Relaxed surfaces of FeCo2Sn3 (Pmma)

Miller indices refer to the conventional cell with roughly a = 5.2 Å, b = 4.3 Å, c = 9.3 Å. A slab's termination, or an adsorbate's site, needn't be the most stable one. Unless it was free, the lattice is the bulk crystal's, which may come from another functional.

A (010) slab with O added as an adsorbate (Co8Fe4OSn12, net moment 2.1 μB), relaxed in RPBE with the first 12 atoms held:
25
Lattice="5.2796 0 0 0 9.3726 0 0 0 20.802" pbc="T T F"
Sn 1.32 0.798 5.736
Sn 3.96 8.575 5.736
Sn 1.32 3.887 5.861
Sn 3.96 5.485 5.861
Fe 0 0 8.064
Fe 2.64 0 8.064
Co 1.32 2.346 8.064
Sn 3.96 2.41 8.064
Co 0 4.686 8.064
Co 2.64 4.686 8.064
Sn 1.32 6.963 8.064
Co 3.96 7.026 8.064
Sn 1.32 3.878 10.197
Sn 3.96 5.49 10.198
Sn 1.32 0.81 10.27
Sn 3.96 8.587 10.293
Co 0.03 4.721 12.31
Co 2.61 4.721 12.31
Co 1.32 2.303 12.432
Co 3.96 7.037 12.386
Fe 2.674 9.351 12.555
Fe 5.246 9.351 12.555
Sn 3.96 2.542 12.749
Sn 1.32 6.916 12.807
O 1.32 0.804 13.591

A (010) slab with CO added as an adsorbate (CCo8Fe4OSn12, net moment 1.6 μB), relaxed in RPBE with the first 12 atoms held:
26
Lattice="5.2796 0 0 0 9.3726 0 0 0 20.802" pbc="T T F"
Sn 1.32 0.798 5.736
Sn 3.96 8.575 5.736
Sn 1.32 3.887 5.861
Sn 3.96 5.485 5.861
Fe 0 0 8.064
Fe 2.64 0 8.064
Co 1.32 2.346 8.064
Sn 3.96 2.41 8.064
Co 0 4.686 8.064
Co 2.64 4.686 8.064
Sn 1.32 6.963 8.064
Co 3.96 7.026 8.064
Sn 1.32 3.902 10.221
Sn 3.96 5.473 10.226
Sn 1.32 0.808 10.251
Sn 3.96 8.568 10.28
Co 1.32 2.317 12.341
Co 2.645 4.718 12.397
Co 5.276 4.718 12.396
Co 3.96 7.032 12.389
Fe 0.018 0.036 12.493
Fe 2.622 0.036 12.493
Sn 1.32 6.988 12.716
Sn 3.96 2.437 12.775
C 3.96 5.442 13.636
O 3.961 5.482 14.84

A (010) slab with CH3 added as an adsorbate (CCo16Fe8H3Sn24, net moment 8.2 μB), relaxed in RPBE with the first 24 atoms held:
52
Lattice="-10.5593 0 0 -5.2796 -9.3726 0 0 0 20.802" pbc="T T F"
Sn -14.519 -8.575 5.736
Sn -9.239 -8.575 5.736
Sn -6.6 -0.798 5.736
Sn -1.32 -0.798 5.736
Sn -9.239 -5.485 5.861
Sn -3.96 -5.485 5.861
Sn -11.879 -3.887 5.861
Sn -6.6 -3.887 5.861
Sn -11.879 -6.963 8.064
Co -9.239 -7.026 8.064
Sn -6.6 -6.963 8.064
Co -3.96 -7.026 8.064
Co -10.559 -4.686 8.064
Co -7.919 -4.686 8.064
Co -5.28 -4.686 8.064
Co -2.64 -4.686 8.064
Sn -9.239 -2.41 8.064
Sn -3.96 -2.41 8.064
Co -11.879 -2.346 8.064
Co -6.6 -2.346 8.064
Fe -7.919 0 8.064
Fe -5.28 0 8.064
Fe -2.64 0 8.064
Fe 0 0 8.064
Sn -9.252 -5.473 10.227
Sn -3.947 -5.473 10.227
Sn -11.879 -3.892 10.233
Sn -6.6 -3.897 10.194
Sn -14.533 -8.569 10.261
Sn -9.225 -8.569 10.261
Sn -6.6 -0.794 10.257
Sn -1.32 -0.821 10.301
Co -6.6 -2.321 12.326
Co -14.53 -7.062 12.374
Co -9.229 -7.062 12.374
Co -10.553 -4.674 12.436
Co -7.893 -4.699 12.376
Co -5.306 -4.699 12.376
Co -2.645 -4.674 12.436
Fe -15.827 -9.359 12.519
Fe -13.205 -9.362 12.476
Fe -10.554 -9.361 12.476
Fe -7.931 -9.359 12.519
Co -1.32 -2.331 12.46
Sn -11.879 -6.997 12.741
Sn -9.176 -2.388 12.743
Sn -4.023 -2.388 12.742
Sn -6.6 -6.969 12.885
C -11.879 -3.891 13.968
H -12.769 -4.39 14.426
H -10.989 -4.389 14.426
H -11.879 -2.845 14.386

A (010) slab with CH3 added as an adsorbate (CCo16Fe8H3Sn24, net moment 9.2 μB), relaxed in RPBE with the first 24 atoms held:
52
Lattice="-10.5593 0 0 -5.2796 -9.3726 0 0 0 20.802" pbc="T T F"
Sn -14.519 -8.575 5.736
Sn -9.239 -8.575 5.736
Sn -6.6 -0.798 5.736
Sn -1.32 -0.798 5.736
Sn -9.239 -5.485 5.861
Sn -3.96 -5.485 5.861
Sn -11.879 -3.887 5.861
Sn -6.6 -3.887 5.861
Sn -11.879 -6.963 8.064
Co -9.239 -7.026 8.064
Sn -6.6 -6.963 8.064
Co -3.96 -7.026 8.064
Co -10.559 -4.686 8.064
Co -7.919 -4.686 8.064
Co -5.28 -4.686 8.064
Co -2.64 -4.686 8.064
Sn -9.239 -2.41 8.064
Sn -3.96 -2.41 8.064
Co -11.879 -2.346 8.064
Co -6.6 -2.346 8.064
Fe -7.919 0 8.064
Fe -5.28 0 8.064
Fe -2.64 0 8.064
Fe 0 0 8.064
Sn -9.239 -5.484 10.194
Sn -3.96 -5.501 10.226
Sn -11.889 -3.884 10.202
Sn -6.59 -3.884 10.202
Sn -14.519 -8.569 10.29
Sn -9.239 -8.585 10.269
Sn -6.614 -0.791 10.293
Sn -1.305 -0.791 10.293
Co -9.239 -7.049 12.348
Co -10.563 -4.684 12.342
Co -7.916 -4.684 12.342
Co -5.271 -4.677 12.377
Co -2.649 -4.677 12.377
Co -6.601 -2.328 12.395
Co -1.318 -2.328 12.395
Co -14.519 -7.1 12.509
Fe -5.283 0 12.51
Fe -2.636 -0.001 12.509
Fe -10.557 -0.012 12.575
Fe -7.921 -0.013 12.574
Sn -11.827 -6.933 12.777
Sn -6.652 -6.934 12.779
Sn -9.239 -2.47 12.81
Sn -3.96 -2.404 12.88
C -14.523 -8.529 14.239
H -15.406 -9.034 14.689
H -13.629 -9.028 14.676
H -14.524 -7.506 14.663

A (010) slab with H added as an adsorbate (Co8Fe4HSn12, net moment 4.5 μB), relaxed in RPBE with the first 12 atoms held:
25
Lattice="5.2796 0 0 0 9.3726 0 0 0 20.802" pbc="T T F"
Sn 1.32 0.798 5.736
Sn 3.96 8.575 5.736
Sn 1.32 3.887 5.861
Sn 3.96 5.485 5.861
Fe 0 0 8.064
Fe 2.64 0 8.064
Co 1.32 2.346 8.064
Sn 3.96 2.41 8.064
Co 0 4.686 8.064
Co 2.64 4.686 8.064
Sn 1.32 6.963 8.064
Co 3.96 7.026 8.064
Sn 1.32 3.879 10.213
Sn 3.96 5.487 10.206
Sn 1.32 0.8 10.263
Sn 3.96 8.58 10.291
Co 1.32 2.292 12.437
Co 0.005 4.688 12.366
Co 2.635 4.688 12.366
Co 3.96 7.05 12.392
Fe 0.003 9.359 12.525
Fe 2.637 9.359 12.525
Sn 3.96 2.426 12.811
Sn 1.32 6.94 12.864
H 1.319 0.854 13.409

A (010) slab with H added as an adsorbate (Co8Fe4HSn12, net moment 3.3 μB), relaxed in RPBE with the first 12 atoms held:
25
Lattice="5.2796 0 0 0 9.3726 0 0 0 20.802" pbc="T T F"
Sn 1.32 0.798 5.736
Sn 3.96 8.575 5.736
Sn 1.32 3.887 5.861
Sn 3.96 5.485 5.861
Fe 0 0 8.064
Fe 2.64 0 8.064
Co 1.32 2.346 8.064
Sn 3.96 2.41 8.064
Co 0 4.686 8.064
Co 2.64 4.686 8.064
Sn 1.32 6.963 8.064
Co 3.96 7.026 8.064
Sn 1.32 3.893 10.197
Sn 3.96 5.475 10.23
Sn 1.32 0.81 10.281
Sn 3.96 8.568 10.266
Co 1.32 2.321 12.378
Co 2.641 4.685 12.365
Co 5.279 4.685 12.365
Co 3.96 7.058 12.373
Fe 2.646 9.36 12.502
Fe 5.274 9.36 12.502
Sn 3.96 2.418 12.797
Sn 1.32 6.946 12.825
H 1.32 3.891 13.159

A (010) slab with OH added as an adsorbate (Co8Fe4HOSn12, net moment 5 μB), relaxed in RPBE with the first 12 atoms held:
26
Lattice="5.2796 0 0 0 9.3726 0 0 0 20.802" pbc="T T F"
Sn 1.32 0.798 5.736
Sn 3.96 8.575 5.736
Sn 1.32 3.887 5.861
Sn 3.96 5.485 5.861
Fe 0 0 8.064
Fe 2.64 0 8.064
Co 1.32 2.346 8.064
Sn 3.96 2.41 8.064
Co 0 4.686 8.064
Co 2.64 4.686 8.064
Sn 1.32 6.963 8.064
Co 3.96 7.026 8.064
Sn 1.32 3.887 10.191
Sn 3.96 5.481 10.193
Sn 1.32 0.796 10.321
Sn 3.96 8.565 10.285
Co 2.667 4.658 12.331
Co 5.253 4.658 12.331
Co 3.96 7.019 12.402
Co 1.32 2.438 12.462
Fe 2.724 9.275 12.576
Fe 5.195 9.275 12.575
Sn 3.96 2.433 12.736
Sn 1.32 6.829 12.826
O 1.32 0.786 13.809
H 1.32 0.879 14.774
